Relaxed structures: Fm-3m Pt(111) on P-3m1 Ta2C(01-11)

8 cells of Pt(111) on 3 of Ta2C(01-11), with [21-3] along [10-1-1]; the film is strained by +1.0% and −3.4% in the plane and +1.8% along its normal. The learned potential PET-MAD placed the film on the substrate, for up to three pairs of terminations. DFT then relaxed up to 6 Å on each side of the interface, with the rest of the substrate held and the rest of the film rigid, and the same atoms of each slab alone.

The interface (C15Pt48Ta30), relaxed in r2SCAN+rVV10:
93
Lattice="4.6539 5.6192 0 -4.6539 5.6192 0 0 0 38.4" pbc="T T F"
Ta 0.002 1.061 7.496
C -3.102 5.227 7.454
C 0.001 5.227 7.454
C 3.104 5.227 7.454
Ta -1.549 6.681 7.496
Ta 1.554 6.68 7.496
Ta -1.552 3.74 7.755
Ta 1.551 3.74 7.755
Ta -0.001 9.359 7.755
Ta -3.103 5.383 9.757
Ta 0 5.383 9.757
Ta 3.103 5.383 9.757
C -1.551 3.861 9.874
C 1.551 3.861 9.874
C 0 9.48 9.874
Ta -0.002 2.329 10.053
Ta -1.553 7.948 10.053
Ta 1.55 7.948 10.053
Ta -1.551 4.098 12.058
Ta 1.551 4.098 12.058
Ta 0 9.717 12.058
C 0 2.57 12.246
C -1.551 8.189 12.246
C 1.551 8.189 12.246
Ta -3.103 6.661 12.434
Ta 0 6.661 12.434
Ta 3.103 6.661 12.434
Ta -0.009 2.788 14.448
Ta -1.559 8.423 14.461
Ta 1.56 8.416 14.456
C -3.117 6.883 14.629
C 0.006 6.888 14.62
C 3.1 6.874 14.623
Ta 1.546 5.338 14.741
Ta -1.556 5.355 14.7
Ta -0.008 10.956 14.73
C -1.547 5.558 16.815
Ta -0.002 7.053 16.823
C 1.552 5.521 16.94
Ta -3.109 7.03 16.863
Ta 3.097 6.997 16.87
C -0.019 11.15 16.895
Ta -3.096 4.129 17.096
Ta -0.028 4.09 17.055
Ta 3.098 4.041 17.174
Pt 0.976 5.702 19.109
Pt -1.389 7.198 19.132
Pt 1.017 2.923 19.151
Pt 0.954 8.424 19.186
Pt -1.398 4.233 19.31
Pt -3.644 5.718 19.387
Pt 3.371 7.126 19.422
Pt 3.356 4.349 19.658
Pt -0.559 5.733 21.496
Pt -2.868 7.143 21.634
Pt 1.773 7.117 21.648
Pt -0.543 2.944 21.68
Pt -2.912 4.303 21.684
Pt 1.737 4.339 21.729
Pt -0.544 8.482 21.716
Pt 4.116 5.773 21.799
Pt -2.116 5.727 23.937
Pt 0.197 7.102 23.932
Pt 0.21 1.541 23.994
Pt -2.141 2.916 23.961
Pt 0.186 4.344 23.953
Pt 2.531 5.733 24
Pt -2.138 8.527 23.973
Pt 0.198 9.925 24.005
Pt 0.967 2.917 26.24
Pt -1.36 4.322 26.24
Pt 3.294 4.322 26.24
Pt -3.687 5.727 26.24
Pt 0.967 5.727 26.24
Pt -1.36 7.131 26.24
Pt 3.294 7.131 26.24
Pt 0.967 8.536 26.24
Pt -0.59 2.918 28.531
Pt -2.917 4.323 28.531
Pt 1.737 4.323 28.531
Pt -0.59 5.728 28.531
Pt 4.064 5.728 28.531
Pt -2.917 7.132 28.531
Pt 1.737 7.132 28.531
Pt -0.59 8.537 28.531
Pt 0.183 1.517 30.861
Pt -2.144 2.921 30.861
Pt 0.183 4.326 30.861
Pt -2.144 5.731 30.861
Pt 2.51 5.731 30.861
Pt 0.183 7.136 30.861
Pt -2.144 8.541 30.861
Pt 0.183 9.945 30.861

The strained slab of Fm-3m Pt(111) alone (Pt48), relaxed in r2SCAN+rVV10:
48
Lattice="4.6539 5.6192 0 -4.6539 5.6192 0 0 0 25.6" pbc="T T F"
Pt 1.032 2.888 7.125
Pt -1.295 4.293 7.125
Pt 3.359 4.293 7.124
Pt -3.622 5.697 7.125
Pt 1.032 5.697 7.125
Pt -1.295 7.102 7.125
Pt 3.359 7.102 7.125
Pt 1.032 8.507 7.125
Pt -0.568 2.879 9.426
Pt -2.895 4.284 9.426
Pt 1.759 4.284 9.426
Pt -0.569 5.689 9.426
Pt 4.086 5.689 9.426
Pt -2.895 7.093 9.426
Pt 1.759 7.093 9.426
Pt -0.568 8.498 9.426
Pt 0.191 1.47 11.683
Pt -2.136 2.875 11.683
Pt 0.191 4.28 11.683
Pt -2.136 5.685 11.683
Pt 2.518 5.685 11.683
Pt 0.191 7.089 11.683
Pt -2.136 8.494 11.683
Pt 0.191 9.899 11.683
Pt 0.948 2.873 13.942
Pt -1.379 4.278 13.942
Pt 3.275 4.278 13.942
Pt -3.706 5.683 13.942
Pt 0.948 5.683 13.942
Pt -1.379 7.087 13.942
Pt 3.275 7.087 13.942
Pt 0.948 8.492 13.942
Pt -0.609 2.874 16.233
Pt -2.936 4.279 16.233
Pt 1.718 4.279 16.233
Pt -0.609 5.684 16.233
Pt 4.045 5.684 16.233
Pt -2.936 7.088 16.233
Pt 1.718 7.088 16.233
Pt -0.609 8.493 16.233
Pt 0.163 1.472 18.563
Pt -2.163 2.877 18.563
Pt 0.163 4.282 18.563
Pt -2.164 5.687 18.563
Pt 2.49 5.687 18.563
Pt 0.163 7.092 18.563
Pt -2.163 8.496 18.563
Pt 0.164 9.901 18.563
